Relaxed surfaces of Sc3CoAl9Ga2 (P4/mmm)

Miller indices refer to the conventional cell with roughly a = 4.1 Å, c = 14.9 Å. A slab's termination, or an adsorbate's site, needn't be the most stable one. Unless it was free, the lattice is the bulk crystal's, which may come from another functional.

A (001) slab (9 Al, 1 Co, 2 Ga and 3 Sc atoms), relaxed in r2SCAN with the first 6 atoms held:
15
Lattice="4.0814 0 0 0 4.0814 0 0 0 27.6423" pbc="T T F"
Al 2.041 0 12.054
Al 0 2.041 12.054
Ga 2.041 2.041 14.038
Sc 0 0 14.082
Al 2.041 0 16.134
Al 0 2.041 16.134
Sc 0 0 7.457
Ga 2.041 2.041 7.573
Al 2.041 0 9.475
Al 0 2.041 9.475
Co 0 0 10.785
Sc 0 0 18.147
Al 2.041 2.041 18.227
Al 2.041 0 20.263
Al 0 2.041 20.263

A (001) slab (9 Al, 1 Co, 2 Ga and 3 Sc atoms), relaxed in r2SCAN with the first 6 atoms held:
15
Lattice="4.0814 0 0 0 4.0814 0 0 0 27.7099" pbc="T T F"
Ga 2.041 2.041 12.009
Sc 0 0 12.054
Al 2.041 0 14.105
Al 0 2.041 14.105
Sc 0 0 16.134
Al 2.041 2.041 16.134
Al 2.041 0 7.41
Al 0 2.041 7.41
Co 0 0 8.692
Al 2.041 0 9.994
Al 0 2.041 9.994
Al 2.041 0 18.209
Al 0 2.041 18.209
Ga 2.041 2.041 20.165
Sc 0 0 20.259

A (114) slab (45 Al, 5 Co, 10 Ga and 15 Sc atoms), relaxed in r2SCAN:
75
Lattice="5.7719 0 0 0 18.7648 0 0 0 24.6921" pbc="T T F"
Al 1.408 5.816 7.376
Al 4.363 5.816 7.376
Ga 2.886 8.444 7.503
Al 1.46 10.899 7.535
Al 4.312 10.899 7.535
Sc 0 8.361 7.6
Al 0 13.438 7.603
Al 1.404 15.924 7.737
Al 4.367 15.924 7.737
Sc 2.886 13.428 7.79
Al 1.446 2.225 7.95
Al 4.326 2.225 7.95
Ga 2.886 18.546 7.901
Co 2.886 4.147 8.007
Sc 0 18.491 8.05
Al 1.419 4.132 9.77
Al 4.353 4.132 9.77
Ga 0 6.648 9.868
Sc 2.886 6.628 9.852
Al 1.469 9.17 9.93
Al 4.302 9.17 9.93
Al 2.886 11.626 10.003
Co 0 2.248 10.11
Sc 0 11.665 10.077
Al 1.408 14.178 10.09
Al 4.364 14.178 10.09
Ga 0 16.681 10.251
Sc 2.886 16.662 10.293
Al 1.492 0.408 10.354
Al 4.28 0.408 10.354
Al 1.423 2.383 12.032
Al 4.349 2.383 12.032
Ga 2.886 4.864 12.143
Sc 0 4.89 12.165
Al 1.441 7.402 12.247
Al 4.331 7.402 12.247
Co 2.886 0.505 12.346
Al 0 9.888 12.346
Sc 2.886 9.888 12.346
Al 1.441 12.374 12.445
Al 4.331 12.374 12.445
Sc 0 14.885 12.527
Ga 2.886 14.911 12.549
Al 1.423 17.393 12.66
Al 4.349 17.393 12.66
Al 1.492 0.603 14.338
Al 4.28 0.603 14.338
Ga 0 3.094 14.441
Sc 2.886 3.114 14.399
Al 1.408 5.597 14.602
Al 4.364 5.597 14.602
Sc 0 8.11 14.615
Co 0 17.527 14.582
Al 2.886 8.149 14.689
Al 1.469 10.605 14.762
Al 4.302 10.605 14.762
Ga 0 13.127 14.825
Sc 2.886 13.147 14.84
Al 1.419 15.643 14.922
Al 4.353 15.643 14.922
Sc 0 1.285 16.642
Co 2.886 15.629 16.685
Al 1.446 17.55 16.742
Al 4.326 17.55 16.742
Ga 2.886 1.229 16.792
Sc 2.886 6.348 16.902
Al 1.404 3.852 16.955
Al 4.367 3.852 16.955
Al 0 6.338 17.089
Sc 0 11.414 17.092
Al 1.46 8.877 17.157
Al 4.312 8.877 17.157
Ga 2.886 11.332 17.189
Al 1.408 13.959 17.316
Al 4.363 13.959 17.316

A (113) slab (45 Al, 5 Co, 10 Ga and 15 Sc atoms), relaxed in r2SCAN with the first 26 atoms held:
75
Lattice="5.7719 0 0 2.886 17.141 0 0 0 26.7587" pbc="T T F"
Al 1.443 5.309 11.241
Al 4.329 5.309 11.241
Co 5.772 3.469 11.836
Al 1.443 1.629 12.432
Al 4.329 1.629 12.432
Ga 2.886 16.329 12.675
Sc 5.772 16.29 12.652
Al 4.329 13.79 12.861
Al 7.215 13.79 12.861
Sc 2.886 11.31 13.082
Al 5.772 11.31 13.082
Al 4.329 8.83 13.302
Al 7.215 8.83 13.302
Ga 2.886 6.292 13.489
Sc 5.772 6.331 13.511
Al 1.443 3.851 13.732
Al 4.329 3.851 13.732
Co 2.886 2.011 14.327
Al 1.443 0.171 14.922
Al 4.329 0.171 14.922
Sc 2.886 14.832 15.143
Ga 5.772 14.871 15.166
Al 4.329 12.333 15.352
Al 7.215 12.333 15.352
Al 2.886 9.853 15.573
Sc 5.772 9.853 15.573
Ga 5.772 2.038 7.483
Al 1.391 4.345 7.464
Al 4.381 4.345 7.464
Sc 2.886 1.956 7.725
Al 4.358 16.595 7.733
Al 7.186 16.595 7.733
Al 5.772 14.164 7.939
Sc 2.886 14.187 8.132
Al 4.304 11.685 8.182
Al 7.24 11.685 8.182
Ga 2.886 9.238 8.417
Sc 5.772 9.237 8.603
Al 1.407 6.793 8.687
Al 4.365 6.793 8.687
Co 2.886 4.991 9.272
Al 1.415 3.095 9.911
Al 4.357 3.095 9.911
Ga 2.886 0.602 10.159
Sc 5.772 0.596 10.174
Al 4.363 15.239 10.316
Al 7.181 15.239 10.316
Al 2.886 12.733 10.56
Sc 5.772 12.749 10.615
Al 4.301 10.286 10.789
Al 7.242 10.286 10.789
Ga 5.772 7.753 11.013
Sc 2.886 7.78 11.061
Al 1.405 7.358 15.852
Al 4.367 7.358 15.852
Sc 2.886 4.874 15.973
Ga 5.772 4.855 16.02
Al 1.478 2.386 16.26
Al 4.294 2.386 16.26
Co 5.772 0.544 16.822
Al 4.309 15.853 17.445
Al 7.235 15.853 17.445
Sc 5.772 13.419 17.616
Ga 2.886 13.339 17.714
Sc 2.886 8.403 18.028
Al 4.302 10.92 17.974
Al 7.242 10.92 17.974
Al 5.772 8.413 18.231
Al 1.419 5.965 18.433
Al 4.353 5.965 18.433
Sc 5.772 3.428 18.457
Ga 2.886 3.397 18.661
Al 1.484 0.992 18.753
Al 4.288 0.992 18.753
Co 5.772 16.278 19.167

A (100) slab (27 Al, 3 Co, 6 Ga and 9 Sc atoms), relaxed in r2SCAN with the first 15 atoms held:
45
Lattice="4.0814 0 0 0 14.7938 0 0 0 25.1034" pbc="T T F"
Sc 0 0 11.531
Al 2.041 2.029 11.531
Sc 0 4.081 11.531
Al 2.041 6.109 11.531
Co 0 7.397 11.531
Al 2.041 8.684 11.531
Sc 0 10.713 11.531
Al 2.041 12.765 11.531
Al 2.041 0 13.572
Al 0 2.029 13.572
Ga 2.041 4.125 13.572
Al 0 6.109 13.572
Al 0 8.684 13.572
Ga 2.041 10.668 13.572
Al 0 12.765 13.572
Sc 0 0 7.415
Sc 0 4.105 7.439
Al 2.041 6.116 7.375
Al 2.041 8.678 7.375
Sc 0 10.689 7.439
Al 2.041 2.046 7.535
Co 0 7.397 7.529
Al 2.041 12.748 7.535
Al 2.041 0 9.462
Al 0 2.022 9.472
Ga 2.041 4.091 9.455
Al 0 6.114 9.474
Al 0 8.68 9.474
Ga 2.041 10.703 9.455
Al 0 12.771 9.472
Sc 0 0 15.632
Sc 0 4.092 15.565
Co 0 7.397 15.628
Sc 0 10.701 15.565
Al 2.041 2.038 15.655
Al 2.041 6.104 15.65
Al 2.041 8.689 15.65
Al 2.041 12.756 15.655
Al 2.041 0 17.713
Al 0 2.084 17.695
Ga 2.041 4.071 17.658
Al 0 6.055 17.682
Al 0 8.739 17.682
Ga 2.041 10.723 17.658
Al 0 12.71 17.695

A (001) slab (36 Al, 4 Co, 8 Ga and 12 Sc atoms), relaxed in r2SCAN with the first 24 atoms held:
60
Lattice="5.7719 0 0 0 11.5438 0 0 0 27.7099" pbc="T T F"
Ga 2.886 0 12.009
Ga 0 2.886 12.009
Ga 2.886 5.772 12.009
Ga 0 8.658 12.009
Sc 0 0 12.054
Sc 2.886 2.886 12.054
Sc 0 5.772 12.054
Sc 2.886 8.658 12.054
Al 1.443 1.443 14.105
Al 4.329 1.443 14.105
Al 1.443 4.329 14.105
Al 4.329 4.329 14.105
Al 1.443 7.215 14.105
Al 4.329 7.215 14.105
Al 1.443 10.101 14.105
Al 4.329 10.101 14.105
Sc 0 0 16.134
Al 2.886 0 16.134
Al 0 2.886 16.134
Sc 2.886 2.886 16.134
Sc 0 5.772 16.134
Al 2.886 5.772 16.134
Al 0 8.658 16.134
Sc 2.886 8.658 16.134
Al 3.931 1.045 7.483
Al 1.045 1.84 7.483
Al 4.727 3.931 7.483
Al 1.841 4.726 7.483
Al 3.931 6.817 7.483
Al 1.045 7.612 7.483
Al 4.727 9.703 7.483
Al 1.841 10.498 7.483
Co 0 0 8.698
Co 2.886 2.886 8.698
Co 0 5.772 8.698
Co 2.886 8.658 8.698
Al 1.55 1.336 9.976
Al 4.436 1.55 9.976
Al 1.336 4.222 9.976
Al 4.222 4.436 9.976
Al 1.55 7.108 9.976
Al 4.436 7.322 9.976
Al 1.336 9.994 9.976
Al 4.222 10.208 9.976
Al 1.443 1.443 18.208
Al 4.329 1.443 18.208
Al 1.443 4.328 18.208
Al 4.328 4.329 18.208
Al 1.443 7.214 18.208
Al 4.329 7.215 18.208
Al 1.443 10.1 18.208
Al 4.328 10.101 18.208
Ga 2.886 0 20.162
Ga 0 2.886 20.162
Ga 2.886 5.772 20.162
Ga 0 8.658 20.162
Sc 0 0 20.256
Sc 2.886 2.886 20.256
Sc 0 5.772 20.256
Sc 2.886 8.658 20.256
